Relaxed structures from a DFT study of an O vacancy holding one H in amorphous In-W oxide (In:W = 14:1)

They can include metastable forms and reference structures, such as a clean host or a free molecule. Learned potentials proposed many of the starting structures, and made any amorphous part.

A periodic cell (HIn56O95W4, charge +1), relaxed in r2SCAN:
156
Lattice="12.7954 0 0 0 12.7954 0 0 0 12.7954" pbc="T T T"
O 1.648 1.622 0.222
O 7.232 2.3 0.173
O 0.174 8.315 0.309
O 8.227 12.298 0.439
O 0.383 4.965 0.539
O 5.031 12.714 0.451
O 9.799 9.837 0.737
In 1.472 6.762 0.899
O 4.393 10.001 0.852
In 1.125 10.069 0.947
O 5.524 7.07 1.022
In 11.103 8.264 1.088
O 4.071 2.797 1.21
In 1.845 3.415 1.311
In 5.042 4.817 1.256
In 0.332 0.447 1.363
In 6.743 0.695 1.413
O 10.995 0.299 1.501
In 11.377 4.284 1.529
O 7.18 4.947 1.511
O 9.862 6.457 1.474
O 2.886 5.294 1.556
O 9.655 3.055 1.702
In 7.654 6.935 1.789
In 8.031 10.605 1.786
O 12.706 2.666 1.926
O 1.919 11.685 1.947
O 2.221 8.401 2.036
In 4.363 8.377 2.144
In 4.318 11.574 2.239
O 11.994 10.362 2.393
O 6.435 11.747 2.626
O 7.612 8.785 2.712
In 8.003 3.554 2.767
O 11.716 7.974 3.08
O 6.599 1.978 3.217
O 3.58 0.393 3.316
In 4.348 2.324 3.296
O 4.963 4.477 3.415
O 0.136 0.434 3.539
O 11.547 4.789 3.533
O 8.93 11.697 3.474
In 10.747 12.658 3.479
O 2.298 3.172 3.557
In 10.332 6.511 3.611
In 2.892 5.247 3.672
O 3.968 9.857 3.659
O 3.933 7.101 3.874
In 12.386 2.5 3.952
O 1.244 6.513 4.041
W 11.953 9.711 4.077
In 1.875 12.216 4.136
O 8.322 6.466 4.154
In 2.216 8.379 4.226
O 0.982 10.102 4.314
O 10.612 1.604 4.593
O 8.49 3.598 4.79
O 10.103 8.9 4.8
In 7.439 12.198 4.782
In 7.963 8.577 4.859
O 11.348 11.166 4.885
O 5.454 12.121 5.115
In 12.725 5.649 5.318
In 5.211 6.154 5.317
O 6.022 8.068 5.267
In 6.651 2.723 5.417
In 5.154 10.013 5.379
O 4.596 2.239 5.524
O 0.272 3.542 5.551
O 10.761 6.333 5.706
O 12.358 8.437 5.655
O 2.055 0.843 5.777
In 2.399 2.948 5.773
O 3.193 4.913 5.773
O 7.302 10.357 5.947
O 3.194 11.229 5.95
In 8.717 5.307 6.053
O 7.909 1.13 6.183
O 6.421 4.669 6.167
In 4.23 0.338 6.421
In 9.961 1.981 6.482
O 2.182 8.597 6.463
W 10.768 8.26 6.58
O 8.905 7.724 6.75
O 10.237 4.001 7.121
O 0.574 5.572 7.328
W 2.46 10.15 7.305
O 1.026 11.249 7.322
O 4.742 6.493 7.385
O 10.665 9.85 7.353
O 11.895 1.494 7.488
O 4.56 9.767 7.498
In 2.639 5.722 7.636
In 1.057 0.611 7.656
In 12.436 3.685 7.684
O 1.615 2.865 7.765
O 5.805 12.645 7.874
O 7.963 5.423 8.115
In 6.608 10.612 8.105
O 11.294 7.37 8.151
O 3.262 0.756 8.31
In 5.845 4.841 8.312
In 7.586 0.911 8.412
O 9.438 1.849 8.635
O 8.346 11.674 8.593
In 8.352 7.35 8.788
O 6.672 2.976 8.868
O 3.79 4.343 8.918
In 4.768 8.007 8.86
O 6.809 8.689 8.999
In 9.374 4.018 9.123
O 2.513 9.961 9.098
O 2.785 7.05 9.228
In 10.17 10.839 9.15
In 11.389 1.241 9.634
In 2.658 2.551 9.551
In 4.748 0.195 9.715
O 11.634 3.433 9.663
O 9.721 8.73 9.739
O 11.828 11.935 9.685
O 0.892 1.029 9.796
O 9.795 6.067 9.915
W 11.433 7.475 10.056
O 12.608 8.805 10.114
O 5.542 6.308 10.199
O 5.611 11.147 10.262
O 6.903 0.729 10.449
O 12.546 6.139 10.367
In 1.984 8.409 10.622
O 4.438 2.101 10.8
In 3.524 5.492 10.757
In 0.98 11.932 10.814
O 4.324 8.712 10.865
In 6.524 2.73 10.992
O 1.963 3.924 11.005
O 8.412 3.854 11.059
O 9.38 11.05 11.109
O 3.133 12.452 11.119
In 12.733 4.27 11.3
In 7.343 11.69 11.37
O 10.46 1.083 11.527
In 8.95 9.032 11.74
In 4.095 10.63 11.711
O 10.661 7.573 11.817
In 5.936 7.81 11.814
O 1.938 10.163 11.754
O 2.473 6.858 11.915
In 9.319 5.664 11.97
H 4.819 4.71 12.158
O 10.8 4.209 12.291
O 7.924 7.154 12.312
O 7.046 9.709 12.303
In 9.339 2.456 12.524
In 3.612 1.238 12.573
O 12.682 11.746 12.614
In 10.505 12.006 12.619

A periodic cell (HIn56O95W4, charge +1), relaxed in HSE06:
156
Lattice="12.7954 0 0 0 12.7954 0 0 0 12.7954" pbc="T T T"
O 7.262 2.278 0.144
O 1.653 1.627 0.257
O 0.155 8.315 0.356
O 8.208 12.26 0.445
O 0.39 4.95 0.528
O 5.025 12.768 0.503
O 9.787 9.828 0.74
O 4.369 10.03 0.848
In 1.468 6.76 0.87
In 1.122 10.067 0.94
O 5.52 7.108 1.016
In 11.084 8.264 1.109
O 4.047 2.824 1.213
In 1.836 3.417 1.339
In 5.009 4.845 1.282
In 0.329 0.442 1.369
In 6.761 0.695 1.413
O 11 0.27 1.513
In 11.382 4.291 1.529
O 9.854 6.482 1.501
O 7.134 4.979 1.563
O 2.855 5.309 1.58
O 9.642 3.094 1.679
In 7.661 6.956 1.747
O 12.696 2.679 1.943
In 8.09 10.627 1.855
O 1.881 11.682 1.949
O 2.22 8.388 2.024
In 4.343 8.391 2.129
In 4.352 11.582 2.246
O 11.978 10.358 2.411
O 6.46 11.746 2.631
In 7.994 3.566 2.748
O 7.68 8.776 2.716
O 11.688 7.992 3.103
O 6.587 2.002 3.179
O 3.582 0.385 3.308
In 4.337 2.325 3.284
O 4.928 4.483 3.42
O 0.141 0.458 3.541
O 11.544 4.804 3.525
O 8.939 11.74 3.51
In 10.765 12.671 3.495
O 2.299 3.179 3.564
In 10.336 6.514 3.627
O 3.987 9.857 3.643
In 2.879 5.257 3.691
O 3.922 7.108 3.88
In 12.372 2.514 3.957
O 1.244 6.514 4.092
W 11.951 9.72 4.084
In 1.874 12.23 4.117
O 8.353 6.464 4.216
In 2.207 8.377 4.213
O 0.979 10.097 4.302
O 10.623 1.603 4.615
O 8.46 3.602 4.763
O 10.107 8.934 4.831
In 7.447 12.188 4.819
In 7.97 8.555 4.87
O 11.364 11.177 4.884
O 5.469 12.105 5.128
O 6.024 8.062 5.238
In 12.721 5.645 5.347
In 5.208 6.157 5.318
In 6.646 2.721 5.393
In 5.159 10.001 5.365
O 4.606 2.215 5.503
O 0.267 3.541 5.55
O 10.777 6.35 5.721
O 12.353 8.462 5.663
O 2.067 0.835 5.779
In 2.394 2.936 5.763
O 3.184 4.893 5.783
O 7.297 10.34 5.939
In 8.726 5.282 6.04
O 3.21 11.23 5.955
O 7.907 1.137 6.183
O 6.398 4.651 6.159
In 4.243 0.331 6.419
O 2.182 8.625 6.443
In 9.974 1.957 6.501
W 10.776 8.286 6.588
O 8.926 7.77 6.764
O 10.228 3.977 7.116
O 0.588 5.535 7.341
W 2.484 10.151 7.297
O 4.749 6.479 7.382
O 10.697 9.856 7.379
O 1.069 11.261 7.354
O 11.906 1.487 7.501
O 4.566 9.753 7.479
In 2.648 5.696 7.638
In 1.074 0.611 7.655
In 12.45 3.662 7.691
O 1.625 2.844 7.756
O 5.809 12.626 7.885
O 7.968 5.431 8.08
In 6.613 10.599 8.086
O 11.291 7.383 8.154
O 3.291 0.768 8.312
In 5.854 4.83 8.294
In 7.59 0.888 8.411
O 9.436 1.835 8.628
O 8.347 11.655 8.569
In 8.355 7.356 8.765
O 6.69 2.983 8.882
O 3.807 4.339 8.917
In 4.768 7.993 8.85
O 6.801 8.675 8.952
In 9.361 4.014 9.102
O 2.544 9.924 9.077
O 2.795 7.035 9.21
In 10.161 10.844 9.162
In 2.681 2.551 9.534
In 11.396 1.239 9.638
In 4.744 0.182 9.725
O 11.642 3.42 9.662
O 9.717 8.732 9.747
O 11.8 11.943 9.712
O 0.902 1.006 9.783
O 9.774 6.076 9.889
W 11.418 7.481 10.048
O 12.612 8.775 10.114
O 5.538 6.308 10.198
O 5.589 11.152 10.289
O 6.911 0.698 10.438
O 12.492 6.132 10.366
In 1.991 8.404 10.59
In 3.52 5.493 10.745
O 4.448 2.084 10.807
In 0.973 11.947 10.831
O 1.952 3.928 10.949
O 4.317 8.693 10.859
In 6.547 2.692 10.98
O 8.431 3.852 11.04
O 9.371 11.054 11.118
O 3.132 12.445 11.144
In 12.738 4.278 11.289
In 7.329 11.661 11.382
O 10.467 1.105 11.536
In 8.955 9.029 11.747
O 1.912 10.151 11.735
In 4.066 10.604 11.698
O 10.651 7.577 11.812
In 5.939 7.793 11.794
In 9.332 5.673 11.93
O 2.428 6.845 11.875
H 4.778 4.762 12.186
O 7.037 9.657 12.214
O 10.806 4.239 12.294
O 7.929 7.128 12.311
In 9.354 2.489 12.509
In 3.607 1.25 12.582
O 12.674 11.762 12.61
In 10.502 12.03 12.605

A periodic cell (In56O96W4), relaxed in r2SCAN:
156
Lattice="12.7954 0 0 0 12.7954 0 0 0 12.7954" pbc="T T T"
O 1.637 1.56 0.231
O 7.044 2.468 0.217
O 0.219 8.313 0.307
O 5.113 12.681 0.343
O 8.306 12.622 0.447
O 9.789 10.01 0.644
O 0.349 4.782 0.662
O 3.977 9.946 0.73
In 1.502 9.918 0.763
In 1.355 6.625 1.025
O 5.503 6.974 1.142
In 11.138 8.521 1.107
O 4.091 2.689 1.188
In 5.108 4.681 1.242
In 0.38 0.274 1.3
O 11.075 0.319 1.406
In 6.708 0.807 1.419
In 1.865 3.304 1.395
O 9.741 6.773 1.449
O 7.297 5.008 1.467
O 2.919 5.19 1.548
In 11.387 3.894 1.72
In 8.006 10.715 1.723
O 9.554 2.84 1.755
O 1.963 11.596 1.831
In 7.607 7.043 1.883
O 2.22 8.265 2.06
In 4.335 8.354 2.102
In 4.323 11.563 2.066
O 0.044 2.493 2.204
O 11.618 10.465 2.537
O 6.391 11.828 2.586
In 7.981 3.602 2.793
O 7.547 8.921 2.758
O 11.822 8.027 3.055
O 3.545 0.343 3.212
O 6.632 1.949 3.304
In 4.369 2.237 3.307
O 5.048 4.352 3.37
O 8.899 11.798 3.416
In 10.763 12.606 3.376
O 0.177 0.079 3.458
O 11.393 4.903 3.486
In 10.325 6.662 3.516
O 3.995 9.916 3.525
O 2.395 3.123 3.624
In 3.014 5.197 3.666
O 1.251 6.36 3.935
O 3.922 7.122 3.917
O 8.315 6.548 4.128
In 1.964 12.024 4.082
In 0.021 1.994 4.249
In 2.082 8.264 4.205
W 11.865 9.76 4.173
O 0.947 10.028 4.214
O 10.795 1.488 4.635
In 7.426 12.404 4.689
O 8.45 3.667 4.812
O 10.118 8.911 4.806
In 7.993 8.65 4.871
O 11.373 11.211 5.047
O 5.436 12.223 5.07
In 12.648 5.54 5.183
In 5.223 10.121 5.179
O 6.033 8.182 5.314
In 6.595 2.849 5.458
O 0.32 3.527 5.535
In 5.151 6.338 5.458
O 1.731 0.956 5.64
O 4.554 2.221 5.558
O 10.756 6.376 5.656
O 12.338 8.444 5.728
In 2.477 2.994 5.844
O 3.248 4.963 5.796
O 7.343 10.51 5.782
O 3.023 11.346 5.867
In 8.85 5.362 6.011
O 7.872 1.252 6.173
O 6.291 4.773 6.2
In 9.975 2.002 6.434
O 2.244 8.677 6.369
In 4.264 0.319 6.456
W 10.76 8.205 6.668
O 8.886 7.758 6.757
O 10.351 3.997 7.065
O 0.549 5.602 7.22
W 2.673 10.123 7.318
O 4.633 10.08 7.274
O 10.662 9.808 7.419
O 11.912 1.504 7.506
O 4.59 6.64 7.473
In 1.058 0.602 7.639
In 12.439 3.721 7.67
In 2.591 5.692 7.675
O 1.634 2.939 7.789
In 6.758 10.784 7.897
O 1.333 11.226 7.889
O 5.833 12.748 7.893
O 8.128 5.365 7.99
O 3.244 0.758 8.243
O 11.183 7.28 8.215
In 5.857 4.899 8.31
O 8.451 11.876 8.392
In 7.571 1.064 8.478
O 9.438 1.953 8.613
O 6.812 8.894 8.659
In 8.152 7.303 8.842
O 6.591 3.034 8.9
In 4.867 8.138 8.891
O 3.803 4.356 8.996
O 2.982 9.428 8.986
In 9.415 4.075 9.155
In 10.086 10.851 9.15
O 2.623 6.798 9.402
In 11.358 1.269 9.614
In 2.596 2.512 9.572
In 4.738 0.193 9.727
O 11.6 3.484 9.675
O 6.297 6.465 9.729
O 11.741 11.955 9.71
O 0.885 1.016 9.769
O 9.548 8.719 9.769
O 12.477 8.8 10.032
O 9.731 6.075 10.072
W 11.263 7.481 10.158
O 5.642 11.141 10.232
O 6.81 0.863 10.495
O 12.436 6.193 10.563
In 1.724 8.183 10.599
In 0.947 11.866 10.693
O 4.307 2.064 10.794
In 3.214 5.321 10.867
In 6.331 2.97 11.04
O 1.763 3.818 11.018
O 4.592 8.373 10.96
O 8.375 3.884 11.095
O 9.225 11.143 11.051
O 3.134 12.314 11.071
In 12.564 4.263 11.407
O 10.442 1.157 11.502
O 1.964 10.027 11.464
In 4.165 10.37 11.508
In 7.235 11.878 11.511
In 5.839 6.951 11.77
In 8.745 9.137 11.766
O 5.109 4.881 11.877
O 10.578 7.753 11.877
O 2.392 6.823 12.048
In 9.248 5.683 12.167
O 7.836 7.232 12.316
In 3.572 1.116 12.545
In 9.17 2.398 12.525
O 10.706 4.195 12.491
O 12.712 11.639 12.517
In 10.514 12.04 12.523
O 7.056 10.066 12.625

A periodic cell (In56O96W4), relaxed in HSE06:
156
Lattice="12.7954 0 0 0 12.7954 0 0 0 12.7954" pbc="T T T"
O 7.083 2.437 0.182
O 1.64 1.562 0.274
O 0.217 8.328 0.361
O 5.084 12.722 0.393
O 8.294 12.58 0.451
O 0.355 4.782 0.644
O 9.803 10.003 0.637
O 3.964 9.95 0.738
In 1.544 9.897 0.776
In 1.357 6.625 0.992
O 5.503 7.007 1.14
In 11.13 8.517 1.115
O 4.067 2.721 1.185
In 0.377 0.261 1.301
In 5.066 4.714 1.259
O 11.079 0.32 1.415
In 6.723 0.797 1.41
In 1.849 3.309 1.422
O 7.231 5.015 1.519
O 9.742 6.772 1.454
O 2.887 5.204 1.575
O 9.552 2.899 1.731
In 11.391 3.926 1.718
In 8.014 10.705 1.723
O 1.944 11.582 1.837
In 7.616 7.039 1.856
O 2.231 8.239 2.067
In 4.328 8.348 2.119
In 4.334 11.568 2.078
O 0.026 2.525 2.222
O 11.572 10.486 2.576
O 6.404 11.82 2.577
In 7.966 3.598 2.779
O 7.607 8.9 2.75
O 11.791 8.056 3.068
O 3.548 0.335 3.222
O 6.612 1.967 3.263
In 4.351 2.24 3.291
O 0.178 0.095 3.45
O 4.997 4.352 3.372
O 8.899 11.822 3.412
In 10.765 12.605 3.377
O 11.392 4.921 3.486
In 10.335 6.671 3.518
O 4.049 9.916 3.503
O 2.387 3.124 3.629
In 2.994 5.198 3.69
O 1.235 6.35 3.986
O 3.895 7.124 3.95
In 1.954 12.041 4.082
In 12.793 1.997 4.249
O 8.354 6.55 4.158
In 2.044 8.244 4.204
W 11.856 9.78 4.191
O 0.938 10.021 4.192
O 10.789 1.467 4.656
In 7.435 12.392 4.687
O 8.395 3.694 4.793
O 10.12 8.943 4.842
In 8.003 8.626 4.863
O 11.399 11.222 5.074
O 5.463 12.2 5.087
In 12.636 5.518 5.21
In 5.242 10.105 5.163
O 6.043 8.165 5.288
In 6.575 2.854 5.446
O 4.55 2.191 5.544
O 0.306 3.511 5.539
In 5.131 6.343 5.482
O 1.699 0.956 5.643
O 10.771 6.393 5.668
O 12.332 8.469 5.737
In 2.469 2.973 5.836
O 3.221 4.941 5.812
O 7.355 10.491 5.761
O 3.027 11.363 5.85
In 8.899 5.344 5.995
O 7.863 1.26 6.162
O 6.209 4.742 6.223
O 2.244 8.713 6.343
In 4.294 0.303 6.461
In 9.983 1.969 6.457
W 10.763 8.232 6.674
O 8.905 7.793 6.771
O 10.354 3.967 7.053
O 0.549 5.559 7.236
O 4.639 10.095 7.242
W 2.693 10.134 7.294
O 10.688 9.813 7.448
O 11.914 1.492 7.526
O 4.57 6.651 7.482
In 1.068 0.6 7.643
In 12.446 3.69 7.677
In 2.586 5.672 7.682
O 1.643 2.911 7.784
O 8.137 5.369 7.945
In 6.792 10.773 7.85
O 1.368 11.23 7.87
O 5.847 12.718 7.91
O 3.273 0.753 8.24
O 11.19 7.298 8.212
In 5.853 4.891 8.318
O 8.46 11.865 8.388
In 7.569 1.051 8.479
O 9.427 1.947 8.607
O 6.812 8.9 8.637
In 8.156 7.304 8.819
O 6.606 3.042 8.925
In 4.886 8.139 8.889
O 3.806 4.356 9
O 3.001 9.415 8.951
In 9.402 4.074 9.131
In 10.097 10.866 9.159
O 2.594 6.775 9.398
In 11.359 1.268 9.621
In 2.615 2.509 9.56
In 4.736 0.172 9.74
O 11.597 3.469 9.672
O 6.312 6.469 9.711
O 11.748 11.969 9.7
O 0.905 1.009 9.761
O 9.554 8.717 9.779
O 9.716 6.084 10.028
O 12.492 8.769 10.048
W 11.262 7.481 10.14
O 5.623 11.145 10.289
O 6.813 0.835 10.485
O 12.387 6.171 10.544
In 1.753 8.201 10.563
In 0.953 11.893 10.719
O 4.314 2.051 10.793
In 3.199 5.321 10.863
O 4.6 8.366 10.95
In 6.353 2.933 11.038
O 1.757 3.817 10.985
O 8.394 3.9 11.081
O 9.242 11.142 11.054
O 3.129 12.32 11.092
In 12.57 4.261 11.392
O 10.427 1.168 11.5
O 1.961 10.024 11.468
In 4.153 10.36 11.522
In 7.254 11.857 11.505
In 5.845 6.946 11.762
In 8.767 9.132 11.771
O 5.077 4.918 11.891
O 10.579 7.726 11.868
O 2.364 6.83 12.018
In 9.285 5.712 12.117
O 7.84 7.214 12.309
In 3.563 1.137 12.55
In 9.197 2.45 12.508
O 10.721 4.225 12.484
O 12.693 11.682 12.5
In 10.505 12.06 12.532
O 7.088 10.051 12.62

A periodic cell (In56O96W4), relaxed in r2SCAN:
156
Lattice="12.7954 0 0 0 12.7954 0 0 0 12.7954" pbc="T T T"
O 7.071 2.443 0.214
O 1.658 1.538 0.252
O 0.217 8.327 0.311
O 5.122 12.674 0.379
O 8.32 12.595 0.472
O 0.351 4.853 0.604
O 3.96 9.966 0.749
O 9.809 9.977 0.663
In 1.47 9.95 0.79
In 1.381 6.661 0.993
O 5.511 6.982 1.133
In 11.136 8.467 1.109
O 4.094 2.711 1.183
In 5.097 4.699 1.249
In 0.376 0.297 1.345
In 1.859 3.328 1.342
In 6.723 0.792 1.434
O 11.075 0.28 1.465
O 7.267 4.993 1.488
O 2.906 5.204 1.54
O 9.791 6.663 1.457
In 11.362 4.061 1.614
O 9.585 2.918 1.716
In 8.021 10.699 1.741
In 7.631 7.011 1.879
O 1.913 11.603 1.912
O 12.762 2.563 2.033
O 2.215 8.281 2.071
In 4.335 8.348 2.094
In 4.329 11.557 2.108
O 11.688 10.454 2.542
O 6.406 11.812 2.612
O 7.607 8.886 2.748
In 7.99 3.581 2.784
O 11.799 8.012 3.068
O 3.558 0.348 3.222
O 6.629 1.952 3.29
In 4.356 2.252 3.301
O 5.011 4.364 3.377
O 8.909 11.764 3.447
In 10.774 12.578 3.434
O 0.186 0.265 3.545
O 11.449 4.824 3.516
In 10.354 6.603 3.541
O 4.032 9.885 3.523
O 2.34 3.121 3.584
In 2.98 5.193 3.664
O 3.916 7.105 3.911
O 1.242 6.38 3.964
In 12.547 2.26 4.053
O 8.343 6.528 4.131
In 1.941 12.095 4.129
In 2.109 8.278 4.216
W 11.887 9.746 4.18
O 0.958 10.039 4.258
O 10.669 1.524 4.604
In 7.413 12.376 4.699
O 8.439 3.659 4.803
O 10.125 8.918 4.827
In 7.998 8.635 4.866
O 11.393 11.206 5.052
O 5.43 12.208 5.11
In 12.681 5.564 5.247
In 5.208 10.102 5.215
O 6.039 8.156 5.292
In 5.151 6.31 5.439
O 4.567 2.227 5.541
In 6.595 2.831 5.457
O 0.311 3.494 5.536
O 10.764 6.354 5.668
O 12.345 8.422 5.728
O 2.022 0.833 5.776
In 2.443 2.948 5.802
O 3.217 4.926 5.791
O 7.341 10.484 5.792
O 3.088 11.204 5.838
In 8.844 5.339 6.01
O 7.869 1.236 6.188
O 6.3 4.762 6.195
O 2.226 8.59 6.397
In 4.205 0.325 6.454
In 9.963 1.963 6.471
W 10.758 8.215 6.667
O 8.895 7.751 6.763
O 10.351 3.965 7.067
O 0.555 5.558 7.261
O 4.64 9.97 7.322
W 2.655 10.066 7.307
O 10.679 9.812 7.428
O 11.916 1.456 7.504
O 4.605 6.621 7.465
In 1.077 0.581 7.673
In 12.441 3.672 7.674
In 2.61 5.674 7.67
O 1.633 2.89 7.78
O 1.317 11.196 7.797
In 6.764 10.775 7.9
O 5.821 12.721 7.893
O 8.13 5.351 7.984
O 11.2 7.286 8.211
O 3.265 0.739 8.318
In 5.868 4.89 8.306
O 8.46 11.865 8.405
In 7.559 1.047 8.479
O 9.44 1.926 8.637
O 6.85 8.895 8.687
In 8.168 7.291 8.843
O 6.599 3.023 8.902
In 4.888 8.152 8.864
O 3.812 4.34 8.993
O 2.942 9.427 9.006
In 9.414 4.058 9.145
In 10.096 10.847 9.167
O 2.622 6.781 9.393
In 11.365 1.242 9.631
In 2.627 2.502 9.567
In 4.755 0.177 9.748
O 11.607 3.455 9.664
O 6.309 6.459 9.727
O 11.761 11.936 9.732
O 0.884 1.01 9.793
O 9.573 8.718 9.78
O 9.734 6.074 10.036
O 12.49 8.807 10.047
W 11.283 7.486 10.146
O 5.651 11.132 10.261
O 6.826 0.851 10.506
O 12.452 6.189 10.523
In 1.762 8.203 10.579
In 0.961 11.883 10.749
O 4.328 2.061 10.815
In 3.231 5.323 10.859
O 4.602 8.382 10.938
In 6.336 2.962 11.046
O 1.794 3.803 11.031
O 8.373 3.881 11.084
O 9.243 11.137 11.074
O 3.145 12.313 11.108
In 12.592 4.266 11.358
O 10.465 1.14 11.531
O 1.96 10.033 11.493
In 4.165 10.368 11.528
In 7.249 11.866 11.526
In 5.844 6.96 11.763
In 8.76 9.13 11.773
O 5.117 4.889 11.878
O 10.585 7.708 11.877
O 2.435 6.848 12.033
In 9.253 5.686 12.114
O 7.847 7.224 12.334
O 10.719 4.208 12.398
In 9.182 2.4 12.512
In 3.596 1.115 12.565
O 7.073 10.051 12.64
O 12.724 11.647 12.561
In 10.522 12.026 12.563

A periodic cell (HIn56O95W4, charge -1), relaxed in r2SCAN:
156
Lattice="12.7954 0 0 0 12.7954 0 0 0 12.7954" pbc="T T T"
O 1.598 1.617 0.225
O 7.024 2.477 0.312
O 0.198 8.317 0.31
O 5.073 12.713 0.288
O 8.33 12.762 0.304
O 9.809 10.07 0.641
In 1.504 9.936 0.699
O 3.875 9.957 0.673
O 0.359 4.775 0.768
O 4.059 2.723 1.125
In 5.068 4.722 1.103
In 1.298 6.626 1.21
In 11.126 8.561 1.161
In 0.382 0.294 1.277
O 7.489 5.033 1.295
O 5.553 7.042 1.323
O 11.074 0.336 1.353
In 6.683 0.742 1.388
In 1.893 3.324 1.464
O 9.765 6.825 1.452
O 2.953 5.239 1.623
In 8.049 10.736 1.715
In 11.367 3.797 1.814
O 1.931 11.606 1.804
O 9.464 2.844 1.882
In 7.625 7.063 1.937
In 4.272 11.594 1.972
O 2.162 8.325 2.125
In 4.265 8.403 2.101
O 0.096 2.473 2.298
O 6.348 11.735 2.512
O 11.545 10.464 2.61
In 7.751 3.597 2.832
O 7.708 8.962 2.761
O 3.513 0.398 3.116
O 11.846 8.02 3.094
O 5.3 4.295 3.182
O 6.665 1.763 3.269
In 4.484 2.234 3.3
O 8.88 11.935 3.304
In 10.782 12.624 3.35
O 0.171 0.04 3.452
O 11.421 4.922 3.499
In 10.315 6.648 3.513
O 3.919 10.007 3.494
O 2.543 3.191 3.642
In 3.166 5.23 3.707
O 1.302 6.345 3.908
O 3.921 7.194 3.983
In 1.984 12.013 4.025
O 8.302 6.563 4.092
W 11.837 9.756 4.242
In 0.071 1.941 4.336
In 2.054 8.274 4.273
O 0.911 10.026 4.274
O 10.839 1.49 4.636
In 7.416 12.591 4.573
O 8.296 3.692 4.864
In 8.029 8.703 4.86
O 10.136 8.874 4.85
In 5.295 10.254 5.006
O 5.418 12.344 4.964
O 11.336 11.209 5.101
In 12.67 5.553 5.155
O 6.05 8.32 5.225
O 4.601 2.294 5.535
O 0.363 3.564 5.534
O 1.713 1.058 5.614
In 5.133 6.552 5.606
O 10.729 6.33 5.659
O 7.381 10.625 5.664
O 3.309 5.024 5.839
O 12.333 8.392 5.803
In 6.607 2.949 5.896
In 2.526 3.063 5.855
O 2.898 11.503 5.887
O 8.012 1.18 6.126
In 8.757 5.38 6.07
O 6.386 5.08 6.293
In 4.306 0.373 6.431
In 10.031 1.989 6.447
O 2.27 8.765 6.433
O 8.821 7.673 6.722
W 10.75 8.084 6.708
O 10.367 3.985 7.084
O 4.661 10.255 7.056
O 0.551 5.662 7.209
W 2.767 10.225 7.329
O 11.975 1.529 7.499
O 4.452 6.765 7.535
O 10.59 9.689 7.46
In 1.13 0.641 7.635
In 12.47 3.754 7.662
O 1.679 3.028 7.809
In 2.561 5.778 7.755
In 6.753 10.758 7.762
O 5.837 12.695 7.854
O 6.533 2.832 8
O 1.436 11.304 8.073
O 3.279 0.845 8.198
O 8.215 5.318 8.18
In 7.634 0.978 8.343
O 11.027 7.138 8.257
In 5.883 4.819 8.429
O 8.436 11.782 8.418
O 6.674 8.883 8.521
O 9.492 1.897 8.631
In 8.01 7.328 8.771
In 4.789 8.105 9.045
O 3.237 9.637 8.989
O 3.789 4.462 9.068
In 10.102 10.79 9.149
In 9.551 4.014 9.234
O 2.551 6.931 9.512
In 11.43 1.264 9.619
In 2.589 2.596 9.613
In 4.71 0.17 9.676
O 11.687 3.505 9.699
O 6.245 6.488 9.733
O 11.743 11.926 9.68
O 0.908 1.033 9.764
O 9.381 8.583 9.779
O 12.276 8.768 9.932
W 11.084 7.416 10.247
O 5.635 11.169 10.26
O 6.852 0.876 10.366
H 5.934 4.227 10.399
O 9.886 5.895 10.352
In 0.959 11.784 10.56
O 12.504 6.319 10.721
O 4.289 2.003 10.756
In 1.326 8.015 10.809
O 1.772 3.926 11.046
In 3.223 5.457 10.972
O 9.248 11.056 11.032
O 3.088 12.273 11.039
In 6.472 2.775 11.125
O 8.524 3.617 11.129
O 4.725 8.389 11.089
O 1.889 9.934 11.365
In 4.072 10.332 11.412
In 7.275 11.864 11.425
O 10.541 1.088 11.499
In 12.555 4.341 11.489
In 8.675 9.081 11.812
In 5.759 6.797 11.868
O 10.552 7.928 11.913
O 2.335 6.863 12.218
O 7.797 7.162 12.296
In 9.053 5.416 12.393
In 3.507 1.121 12.505
O 12.77 11.619 12.479
In 10.604 11.963 12.459
O 10.733 4.105 12.606
In 9.246 2.166 12.689
O 7.082 10.135 12.658
